Relaxed structures: Fm-3m Ca(100) on I-4 Ni3P(110)

5 cells of Ca(100) on 3 of Ni3P(110), with [031] along [1-13]; the film is strained by +4.3% and +0.7% in the plane and −4.2% along its normal. The learned potential PET-MAD placed the film on the substrate, for up to three pairs of terminations. DFT then relaxed up to 6 Å on each side of the interface, with the rest of the substrate held and the rest of the film rigid, and the same atoms of each slab alone.

The interface (Ca25Ni72P24), relaxed in r2SCAN+rVV10:
121
Lattice="6.4754 6.2539 0 -6.4754 6.2539 0 0 0 38.4" pbc="T T F"
Ni 0.021 2.955 7.448
Ni -5.281 5.364 7.403
Ni -0.964 5.364 7.403
Ni 3.353 5.364 7.403
Ni -2.138 9.209 7.448
Ni 2.179 9.209 7.448
P -3.13 4.735 7.575
P 1.187 4.735 7.575
P -0.972 10.989 7.575
Ni -3.214 6.916 7.684
Ni 1.103 6.916 7.684
Ni 5.42 6.916 7.684
P 1.118 1.2 7.998
P -1.04 7.455 7.998
P 3.276 7.455 7.998
Ni -2.061 3.033 8.478
Ni 2.256 3.033 8.478
Ni 0.097 9.287 8.478
Ni -4.333 4.324 9.531
Ni -0.016 4.324 9.531
Ni 4.301 4.324 9.531
Ni -2.15 5.585 9.471
Ni 2.167 5.586 9.471
Ni 0.008 11.839 9.471
Ni -0.011 1.933 9.834
Ni -2.169 8.187 9.834
Ni 2.148 8.187 9.834
Ni -4.331 6.961 9.962
Ni -0.014 6.961 9.962
Ni 4.303 6.961 9.962
Ni -2.116 3.341 10.863
Ni 2.201 3.341 10.863
Ni 0.042 9.594 10.863
P -3.323 5.221 11.195
P 0.994 5.221 11.195
P 5.311 5.221 11.195
P 1.157 1.642 11.725
P -1.001 7.896 11.725
P 3.316 7.896 11.725
Ni -5.475 5.622 11.773
Ni -1.158 5.622 11.773
Ni 3.159 5.622 11.773
Ni -0.979 1.045 12.15
Ni -0.021 3.453 12.091
Ni -3.137 7.299 12.15
Ni 1.18 7.299 12.15
Ni -2.18 9.707 12.091
Ni 2.137 9.707 12.091
Ni -2.159 2.841 13.467
Ni 2.157 2.843 13.457
Ni -3.141 5.226 13.47
Ni 1.167 5.23 13.48
Ni -0.005 9.102 13.464
Ni -1.001 11.487 13.479
Ni -5.482 6.931 13.829
Ni -1.144 6.933 13.819
Ni 3.174 6.928 13.82
P -1 4.649 13.894
P 3.31 4.651 13.894
P 1.155 10.904 13.878
P -3.302 7.34 14.387
P 1.019 7.343 14.389
P 5.328 7.329 14.418
Ni 0.059 2.941 14.716
Ni -2.106 9.217 14.743
Ni 2.221 9.213 14.74
Ni -4.33 5.61 15.625
Ni -0.01 5.612 15.657
Ni 4.295 5.606 15.664
Ni -2.183 4.367 15.776
Ni 2.131 4.361 15.773
Ni -0.037 10.62 15.764
Ni -4.376 8.223 16.04
Ni -0.049 8.253 16.033
Ni -2.136 6.997 16.14
Ni 2.166 6.954 16.144
Ni 4.277 8.236 16.072
Ni 0.01 0.723 16.204
Ni 0.039 3.359 17.071
Ni 2.229 9.646 17.117
Ni -2.046 9.596 17.154
P 1.031 11.453 17.538
P -1.087 5.18 17.591
P 3.223 5.156 17.62
P 1.131 7.901 17.847
Ni -3.239 5.691 17.908
P -3.215 7.842 17.915
P -1.022 1.632 17.982
Ni 5.368 5.65 18.01
Ni 1.082 5.701 18.052
Ni 2.118 3.382 18.159
Ni -2.195 3.402 18.259
Ni -1.014 7.268 18.311
Ni 3.282 7.255 18.296
Ni -5.37 7.252 18.407
Ni 0.042 9.662 18.373
Ca -0.002 3.782 20.035
Ca -2.307 9.334 20.136
Ca -4.243 4.701 20.16
Ca 5.168 6.568 20.552
Ca 1.238 7.442 20.552
Ca 1.357 1.384 23.033
Ca -1.398 6.352 23.068
Ca -2.616 2.664 23.17
Ca 2.551 5.084 23.211
Ca -0.038 10.119 23.19
Ca -0.033 3.87 25.771
Ca -3.918 5.121 25.771
Ca 5.147 6.372 25.771
Ca 1.262 7.622 25.771
Ca -2.623 8.873 25.771
Ca 1.262 1.365 28.427
Ca -2.623 2.615 28.427
Ca 2.557 5.117 28.427
Ca -1.328 6.368 28.427
Ca -0.033 10.12 28.427
Ca -0.03 3.865 31.035
Ca -3.916 5.116 31.035
Ca 5.15 6.367 31.035
Ca 1.265 7.617 31.035
Ca -2.62 8.868 31.035

The strained slab of Fm-3m Ca(100) alone (Ca25), relaxed in r2SCAN+rVV10:
25
Lattice="6.4754 6.2539 0 -6.4754 6.2539 0 0 0 24" pbc="T T F"
Ca -3.901 5.128 6.749
Ca 1.283 7.628 6.747
Ca -2.606 8.879 6.75
Ca -0.018 3.876 6.751
Ca 5.168 6.373 6.75
Ca 1.276 1.377 9.342
Ca -2.61 2.625 9.341
Ca 2.571 5.128 9.341
Ca -1.314 6.377 9.34
Ca -0.019 10.129 9.341
Ca -0.019 3.88 11.99
Ca -3.904 5.131 11.99
Ca 5.162 6.382 11.99
Ca 1.276 7.633 11.99
Ca -2.609 8.883 11.99
Ca 1.276 1.375 14.646
Ca -2.609 2.626 14.646
Ca 2.571 5.127 14.646
Ca -1.314 6.378 14.646
Ca -0.019 10.13 14.646
Ca -0.016 3.875 17.253
Ca -3.901 5.126 17.253
Ca 5.165 6.377 17.253
Ca 1.279 7.628 17.253
Ca -2.606 8.878 17.253
